Relaxed surfaces of TlGa31O48 (P1)

Miller indices refer to the conventional cell with roughly a = 10.2 Å, b = 10.2 Å, c = 10.2 Å, alpha = 119.9°, beta = 88.4°, gamma = 60.1°. A slab's termination, or an adsorbate's site, needn't be the most stable one. Unless it was free, the lattice is the bulk crystal's, which may come from another functional.

A (1-11) slab (62 Ga, 96 O and 2 Tl atoms), relaxed in r2SCAN with the first 64 atoms held:
160
Lattice="10.2733 0 0 -0.1714 14.3777 0 0 0 24.6148" pbc="T T F"
O 5.664 6.224 10.428
O 3.952 10.084 10.418
O 4.12 2.72 10.512
O 5.539 13.543 10.502
Ga 4.898 0.874 10.885
Ga 4.88 4.452 10.898
Ga 4.788 11.727 10.906
Ga 10.179 0.658 11.034
Ga 2.215 2.676 11.019
Ga 2.103 6.2 10.999
Ga 10.082 7.841 11.047
Tl 4.672 8.072 10.97
Ga 2.092 9.889 11.005
Ga 2.071 13.456 11.009
Ga 10.157 4.271 11.056
Ga 7.444 6.036 11.137
Ga 10.069 11.462 11.05
Ga 7.492 2.467 11.152
Ga 7.424 9.683 11.169
Ga 7.343 13.234 11.158
O 8.266 0.62 11.489
O 6.678 4.166 11.542
O 8.179 7.808 11.531
O 6.589 11.392 11.543
O 0.251 2.408 11.81
O 1.753 4.497 11.807
O 0.189 9.587 11.801
O 1.689 11.71 11.781
O 3.509 14.249 12.065
O 8.926 5.226 12.249
O 3.446 6.853 12.223
O 8.862 12.417 12.263
O 5.91 1.652 12.352
O 5.912 8.973 12.493
O 0.855 14.195 12.541
O 0.861 7.018 12.566
O 2.823 2.357 12.822
O 4.335 4.43 12.807
O 2.762 9.51 12.796
O 4.235 11.67 12.805
O 8.171 2.709 13.041
O 6.529 6.28 13.06
O 8.137 9.922 13.066
O 6.478 13.454 13.091
Ga 7.411 0.833 13.449
Ga 7.348 4.407 13.452
Ga 7.322 8.024 13.493
Ga 7.281 11.598 13.465
Ga 2.432 0.64 13.615
Ga 4.696 2.603 13.576
Ga 2.356 4.19 13.622
Ga 4.646 6.156 13.645
Ga 2.323 7.788 13.635
Ga 2.291 11.4 13.587
Ga 4.576 13.417 13.593
Ga 9.975 2.434 13.69
Ga 9.916 6.024 13.734
Ga 9.907 9.584 13.708
Ga 4.602 9.819 13.653
Ga 9.885 13.19 13.704
O 9.234 0.551 13.941
O 0.45 4.188 14.089
O 9.117 7.747 14.118
O 0.396 11.314 14.068
O 1.269 1.767 7.234
O 1.114 9.012 7.275
O 6.597 7.205 7.375
O 8.191 9.848 7.548
O 3.508 10.945 7.472
O 6.358 14.23 7.462
O 8.321 2.367 7.593
O 3.554 3.375 7.685
O 9.628 4.544 7.73
O 9.532 11.855 7.736
O 1.53 13.436 7.941
O 1.627 6.19 7.971
Ga 10.068 9.962 8.048
Ga 10.202 2.59 8.094
Ga 2.334 0.806 8.296
Ga 2.209 7.989 8.262
Ga 7.719 0.805 8.448
Ga 7.637 8.318 8.355
Ga 2.294 11.808 8.431
Ga 7.99 3.986 8.509
O 6.072 4.14 8.511
Ga 2.451 4.549 8.474
Ga 10.031 6.17 8.499
O 4.024 8.194 8.525
Ga 4.636 9.964 8.506
Ga 7.793 11.451 8.547
Ga 4.886 2.578 8.601
Ga 6.1 6.012 8.572
Ga 5.22 13.398 8.575
Ga 9.99 13.412 8.553
O 4.19 0.712 8.684
O 5.832 11.512 8.712
O 9.446 7.954 8.975
O 9.647 0.815 9.054
O 7.939 5.798 9.32
O 7.955 13.178 9.367
O 1.191 3.488 9.493
O 1.108 10.71 9.471
O 6.425 1.717 9.67
O 6.435 9 9.67
O 3.36 12.614 9.804
O 3.401 5.306 9.91
O 8.794 3.316 10.104
O 8.695 10.586 10.079
O 1.905 0.908 10.236
O 0.252 6.001 10.319
O 1.814 8.064 10.257
O 0.23 13.19 10.343
O 4.302 0.881 14.304
O 4.186 8.056 14.293
O 2.666 13.175 14.384
O 6.068 3.557 14.526
O 2.681 5.959 14.452
O 6.016 10.753 14.588
O 1.173 1.556 14.784
O 8.411 5.264 14.867
O 1.026 8.674 14.855
O 8.409 12.367 14.944
O 3.396 3.392 15.122
O 3.303 10.558 15.089
O 6.867 1 15.288
O 6.722 8.138 15.285
O 5.253 6.079 15.632
O 5.262 13.278 15.658
O 8.861 2.845 15.802
O 8.889 9.79 15.871
Ga 6.969 2.788 16.042
Ga 10.093 4.266 16.022
O 0.452 6.091 16.044
Ga 9.478 7.9 16.017
Ga 10.005 11.407 15.999
O 0.469 13.202 15.994
Ga 4.943 0.735 16.069
Ga 4.791 7.924 16.061
Ga 6.953 9.886 16.088
Ga 2.285 2.314 16.184
Ga 7.209 6.038 16.186
Ga 2.149 9.525 16.196
Ga 7.147 13.145 16.216
Tl 9.699 0.826 16.337
Ga 2.325 13.255 16.33
Ga 2.334 6.127 16.359
Ga 4.763 4.273 16.556
Ga 4.768 11.419 16.553
O 3.055 0.668 16.679
O 2.938 7.886 16.7
O 5.275 2.362 16.88
O 5.207 9.512 16.886
O 0.903 3.127 17.013
O 6.657 4.452 17.001
O 0.947 10.538 17.032
O 6.652 11.539 17.029
O 8.362 7.07 17.147
O 3.347 12.195 17.343
O 3.297 4.988 17.355
O 8.158 14.088 17.396

A (1-11) slab (62 Ga, 96 O and 2 Tl atoms), relaxed in r2SCAN with the first 64 atoms held:
160
Lattice="10.2733 0 0 -0.1714 14.3777 0 0 0 24.6326" pbc="T T F"
O 8.171 2.709 10.494
O 6.529 6.28 10.514
O 8.137 9.922 10.519
O 6.478 13.454 10.544
Ga 7.411 0.833 10.902
Ga 7.348 4.407 10.906
Ga 7.322 8.024 10.946
Ga 7.281 11.598 10.918
Ga 4.696 2.603 11.029
Ga 2.291 11.4 11.04
Ga 4.576 13.417 11.046
Ga 2.432 0.64 11.068
Ga 9.975 2.434 11.143
Ga 2.356 4.19 11.075
Ga 4.646 6.156 11.099
Ga 2.323 7.788 11.088
Ga 4.602 9.819 11.106
Ga 9.916 6.024 11.187
Ga 9.907 9.584 11.161
Ga 9.885 13.19 11.157
O 9.234 0.551 11.395
O 0.45 4.188 11.543
O 0.396 11.314 11.522
O 9.117 7.747 11.572
O 4.33 0.875 11.828
O 4.22 8.05 11.819
O 2.63 13.149 11.85
O 2.688 5.916 11.908
O 6.118 3.41 12.081
O 6.043 10.629 12.121
O 1.252 1.644 12.251
O 1.117 8.761 12.281
O 8.328 5.268 12.352
O 8.262 12.401 12.394
O 3.452 3.364 12.597
O 3.357 10.559 12.576
O 6.942 0.809 12.828
O 6.77 8.018 12.831
O 5.256 5.897 12.879
O 5.159 13.097 12.869
O 9.015 2.793 13.023
O 0.283 13.311 13.033
O 0.329 6.252 13.107
O 9.012 9.807 13.117
Ga 9.851 4.436 13.511
Ga 9.79 7.961 13.49
Ga 9.772 11.539 13.503
Tl 9.735 0.781 13.575
Ga 7.155 2.598 13.61
Ga 7.134 6.165 13.614
Ga 4.797 7.745 13.639
Ga 7.106 9.763 13.624
Ga 6.995 13.287 13.604
Ga 4.872 0.551 13.652
Ga 4.858 4.171 13.655
Ga 4.776 11.358 13.661
Ga 2.063 13.123 13.742
Ga 2.214 2.392 13.774
Ga 2.132 5.943 13.763
Ga 2.111 9.554 13.757
O 2.969 0.517 14.136
O 1.379 4.101 14.148
O 2.885 7.706 14.094
O 1.296 11.253 14.147
O 3.519 12.629 7.345
O 3.719 5.522 7.44
O 6.24 6.598 7.378
O 8.949 3.379 7.478
O 8.798 10.513 7.559
O 5.869 14.158 7.646
O 0.32 6.038 7.674
O 0.184 13.221 7.656
O 1.803 0.895 7.754
O 1.792 8.06 7.8
O 3.914 9.862 7.856
O 4.104 2.551 7.969
Tl 4.742 7.877 7.994
Ga 2.086 13.368 8.162
Ga 4.735 4.312 8.345
Ga 2.202 6.162 8.301
Ga 4.587 11.571 8.322
Ga 10.1 4.407 8.412
Ga 9.955 11.599 8.434
Ga 4.884 0.876 8.463
Ga 0.064 0.529 8.566
Ga 2.234 2.479 8.582
Ga 7.814 2.567 8.614
Ga -0.003 7.716 8.571
Ga 2.128 9.696 8.607
Ga 7.155 13.367 8.648
O 8.393 0.654 8.713
Ga 7.381 6.122 8.685
Ga 7.622 9.73 8.69
O 6.458 11.502 8.708
O 6.588 4.178 8.797
O 8.333 7.819 8.809
O 1.73 4.322 8.998
O 1.597 11.538 9.021
O 0.313 2.27 9.37
O 0.252 9.423 9.38
O 3.537 14.253 9.568
O 8.844 5.245 9.707
O 3.509 6.934 9.677
O 8.744 12.467 9.722
O 5.978 1.683 9.833
O 5.991 8.939 9.781
O 0.916 6.867 10.117
O 0.888 14.072 10.081
O 4.302 4.41 10.284
O 4.214 11.644 10.279
O 2.844 2.367 10.356
O 2.772 9.548 10.365
O 6.727 4.417 14.32
O 5.286 2.329 14.408
O 5.138 9.524 14.417
O 6.611 11.589 14.353
O 8.517 7.119 14.571
O 8.24 14.096 14.819
O 3.568 5.072 14.878
O 3.444 12.253 14.878
O 0.634 8.719 14.953
O 0.839 1.618 15.136
O 5.854 6.938 15.126
O 5.679 14.094 15.144
O 9.25 4.612 15.274
O 9.18 11.629 15.297
O 7.72 9.622 15.637
O 7.951 2.454 15.686
O 1.174 6.152 15.898
O 1.052 13.322 15.877
Ga 2.305 0.629 16.039
O 3.047 2.562 16.009
Ga 1.755 4.208 16.046
Ga 2.213 7.807 15.998
O 2.886 9.703 15.961
Ga 1.703 11.404 16.023
Ga 7.4 4.313 16.081
Ga 9.485 6.318 16.101
Ga 7.17 11.422 16.145
Ga 4.685 5.908 16.213
Ga 9.661 9.621 16.206
Ga 4.529 13.092 16.248
Ga 9.401 13.289 16.251
Ga 9.778 2.314 16.408
Ga 4.922 2.488 16.378
Ga 4.752 9.622 16.37
Ga 7.372 0.525 16.497
Ga 7.262 7.822 16.542
O 5.509 4.269 16.701
O 5.302 11.433 16.715
O 7.754 5.928 16.919
O 3.556 7.084 16.976
O 9.18 7.996 17.007
O 7.669 12.945 17.044
O 9.273 0.66 17.074
O 3.38 14.203 17.065
O 0.591 3.496 17.228
O 0.538 10.659 17.173
O 6.002 1.404 17.312
O 5.88 8.66 17.372

A (101) slab (62 Ga, 96 O and 2 Tl atoms), relaxed in r2SCAN with the first 64 atoms held:
160
Lattice="10.0345 0 0 -0.0361 10.2631 0 0 0 27.8466" pbc="T T F"
Ga 1.246 0.198 11.204
Ga 6.284 0.18 11.211
Ga 3.732 2.738 11.211
Ga 8.749 2.754 11.206
Ga 1.246 5.306 11.213
Ga 6.275 5.302 11.235
Ga 3.72 7.864 11.246
Ga 8.728 7.874 11.194
O 7.74 1.325 12.036
O 2.731 1.319 12.063
O 2.26 3.89 12.054
O 7.272 3.88 12.082
O 2.719 6.437 12.07
O 7.756 6.457 12.074
O 2.209 9.036 12.117
O 7.256 9.003 12.052
Ga 3.764 10.16 12.848
Ga 6.274 2.445 12.9
Ga 1.231 2.508 12.854
Ga 3.742 5.001 12.896
Ga 8.745 5.013 12.907
Ga 1.231 7.534 12.883
Ga 6.263 7.57 12.902
Ga 8.663 10.148 12.863
O 0.408 0.704 12.985
O 5.596 0.548 13.186
O 4.471 3.114 13.194
O 9.465 3.154 13.198
O 0.514 5.676 13.206
O 5.545 5.682 13.203
O 4.458 8.24 13.189
O 9.497 8.302 13.258
O 8.069 0.53 14.608
O 3.246 0.56 14.589
O 1.936 3.058 14.615
O 6.974 3.101 14.623
O 3.042 5.591 14.624
O 8.037 5.67 14.622
O 1.974 8.021 14.63
O 6.957 8.232 14.619
Tl 1.187 10.08 14.747
Ga 3.776 2.434 14.9
Ga 8.766 2.446 14.916
Ga 1.214 4.987 14.916
Ga 6.241 4.981 14.907
Ga 3.792 7.518 14.906
Ga 8.754 7.546 14.933
Ga 6.23 10.133 14.921
O 5.234 6.4 15.743
O 0.123 1.343 15.822
O 5.295 1.278 15.799
O 4.778 3.833 15.754
O 9.771 3.863 15.759
O 0.205 6.388 15.779
O 4.761 8.967 15.756
O 9.696 8.897 15.9
Ga 3.805 0.139 16.602
Ga 8.783 0.152 16.641
Ga 1.223 2.715 16.608
Ga 6.249 2.717 16.623
Ga 3.752 5.255 16.582
Ga 8.768 5.272 16.601
Ga 1.224 7.804 16.623
Ga 6.232 7.842 16.582
O 8.283 5.898 7.076
O 7.012 3.09 7.19
Tl 6.34 5.098 7.178
O 8.035 0.62 7.324
O 3.013 0.686 7.284
O 1.944 3.261 7.305
O 2.997 5.828 7.303
O 1.934 8.381 7.316
O 6.924 8.358 7.323
Ga 3.55 2.415 7.684
Ga 8.642 2.373 7.681
Ga 1.387 5.009 7.701
Ga 3.543 7.58 7.734
Ga 8.59 7.614 7.666
Ga 1.375 10.121 7.688
Ga 6.353 10.12 7.705
O 0.257 1.247 8.244
O 5.278 1.259 8.293
O 4.683 3.784 8.263
O 9.718 3.818 8.263
O 5.161 6.465 8.338
O 9.729 8.946 8.278
O 4.683 8.986 8.295
O 0.27 6.359 8.373
Ga 8.797 0.133 9.145
Ga 1.183 2.722 9.131
Ga 6.223 2.773 9.123
Ga 3.795 0.168 9.168
Ga 3.786 5.258 9.157
Ga 8.781 5.262 9.155
Ga 1.171 7.847 9.183
Ga 6.19 7.855 9.184
O 8.043 2.051 9.539
O 6.982 4.622 9.534
O 8.023 7.163 9.52
O 3.015 2.042 9.553
O 1.966 4.612 9.562
O 2.986 7.207 9.59
O 6.932 9.729 9.565
O 1.924 9.763 9.563
O 0.512 2.095 10.827
O 9.444 9.731 10.841
O 5.531 2.064 10.869
O 4.472 4.622 10.882
O 9.483 4.631 10.887
O 0.495 7.2 10.927
O 5.528 7.187 10.904
O 4.438 9.752 10.906
O 3.027 2.011 16.907
O 1.954 4.573 16.927
O 6.969 4.59 16.923
O 3.027 7.12 16.941
O 8.008 7.128 16.943
O 6.966 9.715 16.937
O 8.02 2.034 16.961
O 1.995 9.672 17.001
O 4.46 4.569 18.248
O 5.529 7.141 18.248
O 0.528 2.018 18.274
O 5.531 2.016 18.278
O 9.48 4.581 18.264
O 0.508 7.14 18.281
O 4.467 9.704 18.265
O 9.473 9.726 18.296
Ga 1.317 0.088 18.694
Ga 6.321 0.1 18.683
Ga 3.702 2.658 18.664
Ga 8.721 2.667 18.681
Ga 1.277 5.229 18.677
Ga 6.293 5.235 18.663
Ga 3.696 7.786 18.673
Ga 8.708 7.804 18.669
O 2.788 1.19 19.531
O 2.215 3.761 19.535
O 7.229 3.77 19.537
O 2.761 6.321 19.539
O 7.781 6.335 19.54
O 7.224 8.898 19.539
O 7.796 1.199 19.554
O 2.209 8.889 19.582
Ga 1.067 2.393 20.134
Ga 6.082 2.393 20.136
Ga 3.91 4.948 20.12
Ga 8.923 4.957 20.129
Ga 1.053 7.517 20.15
Ga 6.085 7.515 20.119
Ga 3.899 10.075 20.131
Ga 8.918 10.09 20.148
O 5.539 0.647 20.527
O 0.532 0.654 20.538
O 4.468 3.213 20.518
O 9.488 3.217 20.516
O 0.503 5.773 20.526
O 5.522 5.773 20.498
O 4.475 8.334 20.508
O 9.476 8.345 20.527

A (110) slab (62 Ga, 96 O and 2 Tl atoms), relaxed in r2SCAN with the first 77 atoms held:
160
Lattice="10.0345 0 0 4.9904 9.0222 0 0 0 30.8003" pbc="T T F"
Ga 3.8 2.323 11.552
Ga 8.699 2.303 11.551
Ga 6.25 6.901 11.789
Ga 11.258 6.957 11.797
O 5.534 5.13 12.227
O 10.557 5.208 12.241
O 9.787 8.278 12.244
O 5.596 2.419 12.279
O 10.442 2.674 12.292
O 2.731 3.781 12.266
O 7.74 3.807 12.255
O 4.688 8.12 12.269
Tl 1.223 0.722 12.576
Ga 6.267 0.609 12.719
Ga 3.732 5.294 12.94
Ga 8.749 5.307 12.95
O 8.069 1.244 13.08
O 3.246 1.277 13.094
O 7.016 7.705 13.527
O 11.989 7.78 13.525
Ga 6.274 3.742 13.669
Ga 11.266 3.816 13.694
Ga 8.796 8.409 13.905
Ga 13.773 8.385 13.938
O 9.482 6.62 14.343
O 5.295 0.698 14.377
O 10.158 0.717 14.443
O 4.471 3.885 14.385
O 9.465 3.905 14.42
O 7.272 5.236 14.375
O 12.294 5.264 14.367
O 4.458 6.592 14.361
Ga 3.776 2.098 14.808
Ga 8.766 2.092 14.827
Ga 11.28 6.765 15.044
Ga 6.275 6.745 15.053
O 1.936 2.689 15.155
O 6.974 2.708 15.195
O 3.034 0.242 15.605
O 8.028 0.211 15.663
Ga 3.742 5.212 15.759
Ga 8.745 5.21 15.776
Ga 6.249 0.849 16.028
Ga 1.223 0.86 16.017
O 4.778 2.201 16.444
O 5.537 8.075 16.44
O 9.771 2.215 16.471
O 10.548 5.346 16.49
O 5.545 5.352 16.494
O 7.756 6.721 16.481
O 12.753 6.712 16.462
O 10.533 8.065 16.454
Ga 11.249 3.55 16.907
Ga 6.241 3.554 16.898
Ga 8.728 8.255 17.137
O 3.042 4.136 17.234
Ga 13.755 8.207 17.157
O 8.037 4.182 17.299
O 1.944 1.697 17.711
O 6.966 1.698 17.73
Ga 11.265 6.676 17.826
Ga 6.263 6.681 17.867
Ga 3.752 2.339 18.083
Ga 8.768 2.333 18.108
O 9.479 0.525 18.534
O 4.448 0.556 18.492
O 5.234 3.684 18.539
O 10.239 3.647 18.551
O 4.458 6.831 18.581
O 7.256 8.2 18.554
O 12.244 8.165 18.618
O 9.497 6.81 18.67
Ga 3.792 5.01 18.974
Ga 8.754 5.005 19.013
O 12.009 5.525 19.228
Ga 1.258 0.693 19.25
Ga 6.254 0.709 19.261
O 8.133 3.626 7.624
O 5.291 5.271 7.626
O 10.316 5.26 7.613
O 3.143 3.633 7.688
Ga 8.872 8.341 7.811
Ga 13.881 8.306 7.8
O 2.869 0.756 7.943
Ga 6.343 3.772 7.926
O 5.621 8.31 7.919
O 10.648 8.317 7.916
O 7.908 0.731 8.022
O 5.558 2.132 8.002
O 10.57 2.131 7.998
Ga 11.385 3.77 7.977
O 8.027 6.777 8.129
O 13.012 6.765 8.096
Ga 6.21 6.612 8.596
Ga 11.213 6.604 8.571
Ga 3.82 2.208 8.746
Ga 8.839 2.232 8.743
Ga 8.789 5.052 8.818
Ga 3.803 5.091 8.916
Ga 1.3 0.771 9.19
Ga 6.314 0.778 9.238
O 6.974 4.938 9.512
O 12.005 4.93 9.525
O 9.573 3.697 9.973
O 4.951 6.698 9.993
O 4.532 0.821 10.111
O 7.317 2.269 10.135
O 4.553 3.635 10.056
O 10.106 6.784 10.058
O 9.586 0.833 10.208
O 2.265 2.216 10.206
O 6.983 8.498 10.558
Ga 8.791 7.981 10.722
Ga 13.755 7.984 10.735
O 11.998 8.679 10.773
Ga 6.3 3.839 10.897
Ga 11.291 3.881 10.917
O 8.018 6.388 11.561
O 12.992 6.37 11.555
O 6.999 5.59 19.255
O 3.033 3.166 19.867
O 8.005 3.206 19.935
Ga 8.654 8.164 19.902
Ga 13.754 8.163 19.9
Ga 6.262 3.99 20.05
Ga 11.312 3.906 20.055
O 2.655 0.678 20.67
O 7.699 0.669 20.679
O 9.779 5.059 20.707
O 4.854 5.163 20.658
O 5.48 8.278 20.739
O 10.381 8.583 20.653
O 10.511 2.21 20.852
O 5.5 2.317 20.923
O 8.062 7.043 21.298
O 13.18 7.029 21.27
Tl 11.086 6.703 21.524
Ga 3.657 2.072 21.636
Ga 8.663 2.07 21.612
Ga 6.182 6.776 21.833
Ga 1.187 0.53 22.134
O 12.002 4.679 22.064
Ga 6.213 0.581 22.208
Ga 3.77 5.219 22.162
O 6.884 4.93 22.265
Ga 8.718 5.205 22.275
Ga 6.016 3.36 22.734
O 4.437 0.651 22.841
O 9.469 0.664 22.796
Ga 11.046 3.278 22.763
O 9.292 3.529 22.915
O 4.255 3.562 22.925
Ga 13.651 8.046 22.905
O 2.146 1.943 22.963
O 7.167 2.033 22.961
Ga 8.603 8.041 22.971
O 4.689 6.525 23.151
O 6.794 8.114 23.195
O 11.869 8.186 23.224
O 9.551 6.49 23.321

A (01-2) slab (62 Ga, 96 O and 2 Tl atoms), relaxed in r2SCAN with the first 64 atoms held:
160
Lattice="10.2822 0 0 -0.1885 14.327 0 0 0 24.6422" pbc="T T F"
O 3.171 9.84 10.525
O 4.694 13.428 10.52
O 3.263 2.623 10.556
O 4.78 6.252 10.611
Ga 4.1 0.938 10.898
Ga 4.005 4.489 10.919
Ga 3.979 8.127 10.926
Ga 3.929 11.677 10.898
Ga 9.083 1.187 10.965
Ga 6.727 2.739 10.979
Ga 9.008 4.708 11.05
Ga 6.682 6.294 11.034
Ga 8.965 8.307 11.036
Ga 6.641 9.905 10.994
Ga 8.93 11.844 10.964
Ga 6.595 13.458 10.984
Ga 1.364 10.117 11.147
Ga 1.321 13.669 11.143
Ga 1.46 2.931 11.152
Ga 1.348 6.504 11.198
O 0.681 1.19 11.531
O 2.136 11.963 11.536
O 8.534 13.706 11.536
O 2.202 4.801 11.561
O 0.559 8.397 11.582
O 7.133 4.438 11.801
O 8.642 6.556 11.836
O 7.04 11.625 11.783
O 5.344 1.94 12.079
O 5.227 9.113 12.07
O 10.23 3.765 12.269
O 10.123 10.974 12.277
O 3.127 0.161 12.365
O 2.962 7.331 12.385
O 8.045 1.914 12.595
O 7.89 9.136 12.565
O 4.573 4.496 12.8
O 6.101 6.609 12.849
O 4.48 11.682 12.81
O 6.058 13.775 12.848
O 0.746 13.48 13.042
O 2.325 2.72 13.106
O 0.692 6.29 13.082
O 2.228 9.909 13.101
Ga 1.606 0.974 13.502
Ga 1.52 4.571 13.456
Ga 1.452 8.154 13.477
Ga 1.451 11.739 13.467
Ga 6.531 1.21 13.63
Ga 4.222 2.765 13.593
Ga 6.534 4.775 13.614
Ga 4.192 6.359 13.565
Ga 6.466 8.338 13.624
Ga 4.128 9.922 13.591
Ga 6.378 11.889 13.592
Ga 4.112 13.534 13.607
Tl 8.963 13.778 13.626
Ga 9.179 6.58 13.731
Ga 9.119 10.124 13.735
Ga 9.238 2.99 13.756
O 8.438 4.823 14.112
O 9.936 8.434 14.143
O 10.141 1.377 14.236
O 8.228 11.825 14.185
O 5.305 5.06 7.278
O 7.613 7.106 7.329
O 7.633 14.317 7.253
O 2.48 1.969 7.492
O 2.481 8.969 7.501
O 5.266 12.781 7.617
O 0.65 13.653 7.602
O 9.591 4.441 7.737
O 0.734 6.497 7.67
O 9.575 11.579 7.691
O 7.353 2.769 7.937
O 7.265 10.031 7.906
Ga 9.082 6.331 8.111
Ga 9.027 13.494 8.067
Tl 4.01 6.443 8.185
Ga 6.734 1.004 8.261
Ga 6.718 8.289 8.328
Ga 1.334 0.926 8.407
Ga 6.541 4.403 8.403
Ga 6.42 11.653 8.4
Ga 9.192 2.83 8.541
Ga 1.201 8.121 8.502
Ga 9.119 10.02 8.532
Ga 0.991 11.973 8.514
Ga 3.642 2.775 8.61
Ga 1.022 4.8 8.576
Ga 3.518 9.952 8.613
Ga 3.97 13.54 8.624
O 4.852 1.093 8.664
O 4.854 8.438 8.684
O 2.923 11.842 8.688
O 2.929 4.601 8.769
O 9.714 0.998 8.979
O 9.56 8.169 8.981
O 0.797 10.177 9.32
O 0.805 3.069 9.388
O 7.644 12.622 9.441
O 7.672 5.473 9.498
O 2.604 0.077 9.678
O 5.417 3.623 9.775
O 2.408 7.34 9.796
O 5.357 10.837 9.788
O 0.09 12.743 10.044
O 0.088 5.641 10.091
O 7.091 0.926 10.202
O 7.048 8.089 10.249
O 8.582 2.985 10.325
O 8.517 10.135 10.309
O 4.706 0.943 14.302
O 4.605 8.086 14.276
O 6.188 3.012 14.403
O 6.06 10.138 14.403
O 2.794 5.444 14.528
O 2.718 12.585 14.558
O 7.765 7.443 14.835
O 0.31 11 14.936
O 7.767 0.438 14.991
O 0.431 3.874 14.953
O 5.479 5.59 15.105
O 5.372 12.76 15.102
O 2.071 8.006 15.242
O 2.21 0.783 15.27
O 3.564 2.912 15.627
O 3.489 10.062 15.605
O 10.181 6.395 15.883
O 8.457 2.859 16.025
Ga 9.12 4.743 16.023
Ga 9.572 8.298 16.05
Ga 9.021 11.871 16.048
O -0.178 13.544 16.033
Ga 4.067 1.068 16.086
Ga 9.721 1.152 16.098
Ga 1.862 6.284 16.062
Ga 4.021 8.243 16.057
O 8.352 9.951 16.062
Ga 1.768 13.404 16.117
Ga 1.684 3.044 16.226
Ga 6.664 6.611 16.192
Ga 1.586 10.128 16.2
Ga 6.514 13.785 16.245
Ga 6.563 2.866 16.366
Ga 6.475 10.033 16.369
Ga 4.097 4.756 16.516
Ga 3.986 11.881 16.515
O 5.908 1.11 16.745
O 5.876 8.253 16.675
O 3.596 6.659 16.871
O 3.506 13.778 16.908
O 2.192 4.636 17.012
O 7.838 5.544 17.018
O 2.089 11.723 17.006
O 7.688 12.651 16.992
O 0.605 1.965 17.188
O 0.473 9.075 17.155
O 5.486 3.926 17.331
O 5.369 11.051 17.338

A (210) slab (62 Ga, 96 O and 2 Tl atoms), relaxed in r2SCAN with the first 65 atoms held:
160
Lattice="10.3365 0 0 0.2614 14.3259 0 0 0 24.596" pbc="T T F"
O 0.345 0.948 10.488
O 9.165 4.539 10.502
O 0.434 8.107 10.495
O 9.306 11.725 10.5
Ga 9.916 2.8 10.897
Ga 9.954 6.393 10.879
Ga 10.044 9.956 10.896
Ga 10.127 13.567 10.865
Ga 7.185 1.024 10.968
Ga 4.889 2.994 11.048
Ga 7.269 4.575 11.017
Ga 7.343 8.212 10.995
Ga 5.042 10.186 11.023
Ga 7.38 11.762 10.998
Ga 5.082 13.776 11.034
Ga 2.147 4.767 11.138
Ga 2.214 8.437 11.125
Ga 2.154 1.229 11.151
Tl 4.844 6.652 11.153
Ga 2.363 11.956 11.156
O 1.385 3.073 11.535
O 2.742 6.623 11.525
O 1.522 10.251 11.543
O 3.173 13.794 11.52
O 6.851 2.726 11.773
O 6.952 9.943 11.77
O 5.41 12.023 11.809
O 5.346 4.698 11.928
O 8.61 0.233 11.992
O 8.759 7.404 12.063
O 3.829 9.148 12.198
O 3.668 2.044 12.257
O 0.792 12.756 12.339
O 0.586 5.571 12.35
O 5.917 0.265 12.546
O 6.176 7.553 12.665
O 9.377 2.789 12.78
O 7.867 4.9 12.833
O 9.503 9.977 12.782
O 7.973 12.061 12.805
O 1.298 0.998 13.045
O 2.909 4.559 13.052
O 1.384 8.2 13.106
O 3.057 11.698 13.054
Ga 9.719 1.047 13.533
Ga 2.077 2.859 13.452
Ga 2.132 6.412 13.451
Ga 2.192 10.02 13.46
Ga 9.881 11.811 13.545
Ga 2.313 13.573 13.459
Ga 7.403 3.047 13.588
Ga 9.738 4.645 13.57
Ga 9.824 8.227 13.591
Ga 7.529 10.233 13.59
Ga 7.59 13.784 13.585
Ga 4.672 1.247 13.72
Ga 7.513 6.62 13.654
Ga 4.808 8.446 13.749
Ga 4.858 12.01 13.699
Ga 4.704 4.798 13.76
O 3.986 6.702 14.036
O 5.496 3.064 14.119
O 5.62 10.263 14.083
O 4.117 13.863 14.087
O 9.469 13.569 14.215
O 6.231 5.446 7.3
O 6.314 12.679 7.272
O 1.123 0.321 7.503
O 1.238 7.514 7.461
O 8.556 3.901 7.628
O 2.837 4.757 7.599
O 8.676 11.058 7.618
O 3.009 11.962 7.636
O 4.422 9.93 7.715
O 4.301 2.759 7.751
O 6.748 8.285 7.883
O 6.59 1.14 7.958
Ga 4.773 4.667 8.042
Ga 4.93 11.834 8.094
Ga 2.348 6.397 8.331
Ga 7.324 6.494 8.27
Ga 7.433 13.665 8.268
Ga 7.385 2.798 8.429
Ga 7.516 9.938 8.41
Ga 2.51 13.569 8.42
Ga 4.87 8.327 8.468
Ga 10.277 1.104 8.608
Ga 4.718 1.154 8.554
Ga 2.554 3.12 8.562
Ga 9.873 4.653 8.616
O 9.204 6.566 8.635
Ga 10.404 8.262 8.601
Ga 2.691 10.287 8.56
Ga 9.984 11.814 8.62
O 0.589 3.004 8.747
O 9.317 13.714 8.653
O 4.233 6.552 8.756
O 0.713 10.175 8.752
O 4.419 13.659 8.99
O 2.789 1.422 9.395
O 2.904 8.592 9.404
O 6.199 3.791 9.54
O 6.34 10.984 9.485
O 1.084 5.549 9.646
O 8.52 1.93 9.739
O 1.255 12.723 9.691
O 8.631 9.104 9.755
O 3.506 3.991 10.096
O 3.641 11.116 10.084
O 7.027 6.372 10.228
O 5.548 8.537 10.227
O 7.03 13.538 10.216
O 5.313 1.282 10.336
O 9.319 6.365 14.322
O 7.715 1.279 14.382
O 7.885 8.499 14.43
O 0.823 3.815 14.538
O 0.919 10.882 14.52
O 6.305 12.786 14.71
O 6.135 5.685 14.817
O 3.151 2.154 14.902
O 3.279 9.253 14.903
O 8.438 3.86 15.147
O 8.61 11.026 15.139
O 1.645 6.391 15.249
O 1.909 13.327 15.29
O 0.19 1.384 15.429
O 10.398 8.333 15.576
O 5.501 8.204 15.813
O 5.35 1.177 15.898
O 3.753 4.654 15.859
Ga 4.79 10.077 15.945
Ga 4.828 3.011 15.993
Ga 4.338 6.569 15.952
Ga 3.755 13.618 15.974
Ga 1.683 4.699 16.077
Ga 1.996 8.266 16.142
Ga 1.789 11.551 16.09
O 3.771 11.711 16.077
Ga 7.265 11.978 16.099
Ga 1.942 1.576 16.246
Ga 7.204 4.928 16.19
Ga 9.668 6.652 16.158
Ga 7.157 1.103 16.293
Ga 9.792 3.055 16.371
Ga 7.327 8.545 16.351
Ga 9.915 10.093 16.532
Tl 9.978 13.932 16.48
O 7.858 6.613 16.682
O 10.259 5.066 16.834
O 6.355 10.521 16.771
O 7.791 13.612 16.794
O 6.212 3.664 16.99
O 1.496 9.882 16.964
O 10.519 11.972 17.029
O 1.338 3.085 17.062
O 3.236 7.366 17.132
O 2.898 0.408 17.231
O 8.636 1.779 17.166
O 8.643 9.169 17.416
